Computed properties of K2MgGeTe4 (I-42m)

This crystal was built from K2MgSnTe4 (I-42m; itself a constructed crystal) by replacing Sn by Ge.

Our DFT code relaxed the cell in HSE06, with our DFT code's soft PAW datasets, plane waves to 420 eV, Gaussian smearing of 0.02 eV. That geometry also served for SCAN (GPAW). A copy was also relaxed with r2SCAN (our DFT code) and the machine-learned potential PET-OMAD-S.

Computing times, on virtual CPUs of a shared AMD EPYC server
Method | k-points | One run
HSE06 (our DFT code) | 4×4×4 | 2.3 min on 2 CPUs
r2SCAN (our DFT code) | 4×4×4 | 87 s on 1 CPU
SCAN (GPAW) | 4×4×4 | not given
B3PW91 (VASP) | 2×2×2 | not given
PET-OMAD-S | n/a | under 1 s on 1 CPU
One run is the wall time to compute the 8-atom cell from scratch, at fixed geometry with those k-points, plus any analysis of its bands, orbitals and charges, which differs between methods. Semilocal runs correct the energies, forces and stresses of B3PW91 (VASP) for a coarse k-mesh, and a single run's time leaves them out.

Spin-orbit coupling is left out of the properties listed below, though the crystal holds Te.

The crystal is tetragonal (I-42m). Its primitive cell in POSCAR format:
K2MgGeTe4
1.0
-4.34 4.34 3.594
4.34 -4.34 3.594
4.34 4.34 -3.594
Mg K Ge Te
1 2 1 4
Direct
0 0 0
0 0.5 0.5
0.5 0 0.5
0.5 0.5 0
0.4399 0.1081 0
0.8919 0.8919 0.3318
0.1081 0.4399 0
0.5601 0.5601 0.6682

Mg has 4 Te at 2.83 Å; Ge has 4 Te at 2.60 Å.

Property | Method and value
Band gap (eV) | HSE06 gives 1.49, r2SCAN gives 1.02, SCAN gives 1.04
Formation energy (eV/atom) | HSE06 gives −0.820, r2SCAN gives −0.860, PET-OMAD-S gives −0.683
Volume per atom (Å³) | HSE06 gives 33.85, r2SCAN gives 33.65, PET-OMAD-S gives 31.95
Bulk modulus (GPa) | PET-OMAD-S gives 19
Harmonic-mean electron mass (m_e) | r2SCAN gives 0.386
Shear modulus (GPa) | PET-OMAD-S gives 11

In HSE06 the gap is indirect. Local-orbital PBEsol in the program SIESTA disagrees on the band gap, giving 0.41 eV. vdW-DF2 typically makes a semiconductor's gap 1.0 eV too narrow. VdW-DF2 in the program VASP disagrees on the band gap, giving 0.42 eV.

At 0 K, HSE06 finds no imaginary vibration at the zone centre.